Relaxed structures: amorphous SiO2/HfO2 with an oxide layer of 50% Al and 50% Sr

Each slab has the added oxide between SiO2 below and HfO2 above. Learned potentials melted, quenched and relaxed it. DFT then relaxed only its middle, for up to 12 steps.

A slab (Al4Hf24O106Si24Sr4), relaxed in r2SCAN:
162
Lattice="10.5 0 0 0 10.5 0 0 0 29" pbc="T T F"
O 7.371 4.934 5.389
O 4.651 5.591 5.361
O 1.428 1.684 5.636
O 9.384 2.866 5.631
O 2.756 3.813 5.597
O 6.246 7.569 5.575
O 9.777 0.232 5.9
Si 6.162 5.963 5.878
O 4.251 1.66 6.063
Si 10.389 1.69 6.204
O 6.855 2.518 6.241
Si 8.045 3.649 6.217
Si 3.29 5.213 6.18
O 2.093 6.323 6.192
O 6.211 10.37 6.202
Si 2.782 2.344 6.285
O 8.3 8.687 6.349
O 0.492 8.458 6.539
Si 6.706 8.83 6.521
Si 5.757 1.38 6.676
Si 9.676 9.382 6.784
Si 1.117 7.121 7.23
O 6.214 5.723 7.483
O 8.59 4.231 7.657
O 3.717 4.89 7.71
O 10.267 6.33 7.716
O 10.495 1.789 7.836
O 2.528 2.356 7.904
O 6.161 8.542 8.018
O 5.701 1.542 8.289
O 9.468 9.701 8.355
O 0.676 4.146 8.521
Si 9.78 4.975 8.482
Si 5.046 5.304 8.515
O 2.06 7.514 8.502
Si 1.121 2.605 8.678
O 5.534 4.031 9.322
O 4.879 6.671 9.434
Si 6.07 7.811 9.468
Si 5.475 2.433 9.602
O 1.457 9.867 9.557
Si 10.334 9.62 9.693
O 7.342 6.871 9.899
O 9.263 5.145 10.024
Si 1.729 8.244 9.962
O 3.99 2.139 10.134
O 0.054 8.074 10.223
O 1.363 2.309 10.275
O 9.522 0.152 10.57
O 6.655 2.103 10.628
O 5.996 9.018 10.575
Si 7.968 5.753 10.867
Si 2.807 2.47 11.161
O 2.557 7.942 11.264
O 7.071 4.531 11.442
O 8.724 2.383 11.787
O 2.678 3.927 11.808
Sr 0.247 4.19 11.841
Si 9.039 0.798 11.932
Si 7.083 2.942 12.047
Si 6.378 9.524 12.084
O 8.581 6.465 12.189
O 7.659 0.008 12.35
O 3.028 1.361 12.357
O 5.396 2.557 12.606
O 5.1 10.314 12.734
O 10.312 0.617 12.917
O 6.632 8.168 12.92
Si 4.482 1.311 13.13
Sr 4.465 4.842 13.365
Si 7.708 7.073 13.474
Sr 2.682 8.606 13.58
O 7.433 3.174 13.676
O 0.284 3.025 13.887
O 6.796 5.889 14.092
Si 0.223 1.427 14.281
O 8.789 7.73 14.446
O 4.371 1.391 14.731
O 3.651 6.67 14.693
O 1.666 0.942 14.819
Al 7.63 4.499 14.793
O 9.253 5.063 15.01
Al 0.268 4.23 15.212
O 9.54 0.99 15.303
O 1.114 5.777 15.347
Sr 6.86 1.416 15.685
O 3.414 3.847 15.692
O 1.16 8.435 15.769
Hf 9.998 7.125 15.895
Hf 2.827 1.94 16.166
O 6.874 3.859 16.217
Hf 3.096 5.77 16.328
O 0.804 3.075 16.389
Al 9.837 0.099 16.783
O 9.169 8.965 16.955
O 3.518 0.13 17.089
O 6.23 10.052 17.101
Hf 2.144 9.085 17.338
O 0.923 0.323 17.508
O 9.268 6.196 17.458
O 4.902 5.525 17.57
O 8.556 0.871 17.73
O 3.135 7.362 17.732
O 5.388 2.158 17.94
O 1.614 5.234 17.886
Al 1.099 3.603 18.021
Hf 6.103 3.957 18
O 2.471 2.485 18.218
Hf 7.575 9.385 18.264
Hf 4.9 0.268 18.671
O 8.019 3.709 18.789
O 7.3 7.49 18.846
O 1.062 8.447 18.853
O 5.051 8.81 19.036
O 0.057 2.784 19.169
Hf 8.458 5.843 19.187
Hf 5.025 6.852 19.214
Hf 1.414 1.137 19.378
Hf 8.713 1.875 19.431
Hf 1.566 6.625 19.356
O 6.929 0.312 19.699
O 6.433 5.332 19.743
O 3.158 0.22 19.801
O 10.109 0.37 19.903
O 10.319 5.654 19.893
O 3.346 5.881 19.916
O 1.493 1.546 21.495
O 4.988 1.544 21.489
O 8.497 1.547 21.487
O 1.494 6.794 21.491
O 4.991 6.795 21.491
O 8.494 6.798 21.489
O 1.492 4.272 21.685
O 4.989 4.273 21.68
O 8.491 4.275 21.682
O 1.494 9.521 21.683
O 4.99 9.523 21.687
O 8.493 9.527 21.683
Hf 3.241 0.141 21.98
Hf 6.741 0.14 21.974
Hf 10.245 0.143 21.976
Hf 3.24 5.393 21.976
Hf 6.74 5.392 21.974
Hf 10.241 5.392 21.974
Hf 1.491 2.808 23.076
Hf 4.989 2.807 23.07
Hf 8.491 2.806 23.069
Hf 1.492 8.057 23.074
Hf 4.991 8.056 23.075
Hf 8.492 8.059 23.071
O 3.242 1.518 23.449
O 6.742 1.517 23.44
O 10.242 1.517 23.446
O 3.241 6.767 23.446
O 6.743 6.768 23.443
O 10.242 6.769 23.443
O 3.241 3.959 23.502
O 6.738 3.957 23.496
O 10.239 3.958 23.5
O 3.24 9.208 23.507
O 6.742 9.208 23.5
O 10.242 9.21 23.501

A slab (Al4Hf24O106Si24Sr4), relaxed in r2SCAN:
162
Lattice="10.5 0 0 0 10.5 0 0 0 29" pbc="T T F"
O 0.847 8.879 5.298
O 0.932 1.259 5.513
O 0.265 6.257 5.625
O 2.784 7.264 5.64
Si 1.23 7.497 6.068
Si 0.783 10.255 6.149
O 1.045 3.868 6.218
O 8.918 4.305 6.287
O 5.348 8.243 6.25
O 4.71 5.647 6.378
Si 10.377 4.962 6.532
Si 4.135 7.156 6.497
Si 1.398 2.364 6.642
O 9.794 10.191 6.745
O 8.168 1.87 6.868
O 2.973 2.084 6.944
O 4.761 0.127 7.034
O 6.418 3.913 7.065
Si 7.937 3.423 7.242
O 7.31 9.97 7.25
O 2.071 10.156 7.167
Si 5.804 9.42 7.318
Si 8.584 0.428 7.492
Si 3.33 0.616 7.574
Si 5.347 4.935 7.693
O 1.03 7.616 7.697
O 0.608 2.029 8.023
O 10.328 5.417 8.094
O 3.703 7.353 8.056
O 4.253 4.157 8.603
O 5.888 6.121 8.716
O 8.192 3.64 8.815
O 5.713 8.797 8.822
Si 0.256 6.779 8.863
O 9.165 0.664 9.014
Si 4.938 7.411 9.112
O 3.46 0.611 9.181
Si 0.007 1.562 9.41
O 9.453 7.587 9.487
O 2.416 2.901 10.1
Si 3.685 3.835 10.076
O 0.942 0.598 10.297
Si 8.717 3.707 10.344
O 0.907 6.312 10.25
O 10.038 2.714 10.439
Si 2.557 0.323 10.482
O 4.668 7.394 10.703
O 5.033 3.402 10.931
O 3.219 5.143 10.957
O 9.143 5.054 11.032
O 2.467 9.272 10.953
Al 9.786 6.743 11.096
O 7.61 2.856 11.223
Sr 8.753 9.578 11.171
O 3.23 1.11 11.722
Si 3.848 6.412 11.711
Si 6.179 2.999 11.929
O 0.152 8.148 11.905
Sr 1.262 3.233 12.12
O 8.234 7.397 12.056
Si 1.696 8.491 12.163
O 2.667 7.2 12.505
O 5.817 1.53 12.559
O 4.795 5.843 12.919
Si 4.267 1.025 12.963
O 9.174 0.515 13.139
O 6.482 3.888 13.291
O 4.457 10.009 13.422
O 1.604 9.39 13.508
Si 8.353 6.987 13.617
O 9.528 5.841 13.738
O 3.67 2.059 14.057
Si 5.823 5.212 14.051
O 1.03 1.775 14.171
Hf 0.168 0.021 14.307
O 1.421 4.684 14.258
O 6.986 6.341 14.261
Sr 7.708 1.83 14.591
O 8.811 8.229 14.57
Si 0.018 5.198 14.945
Sr 2.98 6.244 14.955
Al 4.902 9.71 15.041
O 6.575 10.112 15.328
O 5.021 4.838 15.365
O 4.384 8.141 15.649
Hf 2.471 1.684 15.662
O 9.729 3.948 15.742
Al 8.007 9.269 15.729
O 9.214 0.062 15.897
O 1.279 0.172 16.146
O 4.069 0.394 16.084
O 0.384 6.354 16.102
Si 4.173 7.982 17.254
O 8.147 8.487 17.313
O 0.83 2.303 17.407
O 3.359 2.63 17.386
O 8.712 2.182 17.513
O 3.629 6.449 17.47
Hf 9.893 7.314 17.64
Hf 10.23 0.566 17.654
O 5.845 2.009 17.748
Hf 9.906 3.823 17.739
O 8.799 5.585 17.683
O 3.042 9.092 17.715
O 5.461 8.828 17.842
Hf 4.784 0.29 18.005
O 0.158 9.125 17.983
Al 4.832 3.441 18.072
O 6.263 4.164 18.744
O 1.129 4.225 18.917
O 0.996 7.027 18.907
Hf 7.491 1.989 19.09
Hf 2.148 2.329 19.069
Hf 2.554 5.786 19.119
Hf 7.223 8.786 19.132
O 6.439 0.183 19.243
O 1.2 0.522 19.205
Hf 7.484 5.607 19.218
Hf 1.802 8.994 19.219
O 6.267 7.11 19.403
O 8.948 0.52 19.463
O 3.674 0.754 19.544
O 3.71 3.941 19.481
O 8.798 3.805 19.585
O 8.857 7.434 19.578
O 3.368 7.525 19.738
O 2.443 2.195 21.23
O 7.69 2.193 21.227
O 2.438 5.687 21.232
O 7.687 5.687 21.234
O 2.441 9.186 21.233
O 7.689 9.184 21.232
O 4.967 2.188 21.422
O 10.215 2.189 21.427
O 4.964 5.687 21.429
O 10.213 5.688 21.435
O 4.965 9.187 21.427
O 10.215 9.186 21.43
Hf 3.853 0.438 21.716
Hf 9.103 0.438 21.714
Hf 3.849 3.937 21.715
Hf 9.1 3.938 21.719
Hf 3.85 7.435 21.716
Hf 9.1 7.437 21.722
Hf 1.187 2.188 22.814
Hf 6.437 2.188 22.811
Hf 1.186 5.686 22.819
Hf 6.435 5.686 22.817
Hf 1.186 9.186 22.817
Hf 6.435 9.186 22.815
O 0.04 0.439 23.24
O 2.481 0.44 23.186
O 5.29 0.44 23.24
O 7.729 0.44 23.181
O 0.038 3.936 23.246
O 2.478 3.937 23.188
O 5.288 3.936 23.24
O 7.729 3.937 23.191
O 0.037 7.44 23.25
O 2.478 7.437 23.187
O 5.287 7.438 23.243
O 7.727 7.437 23.192
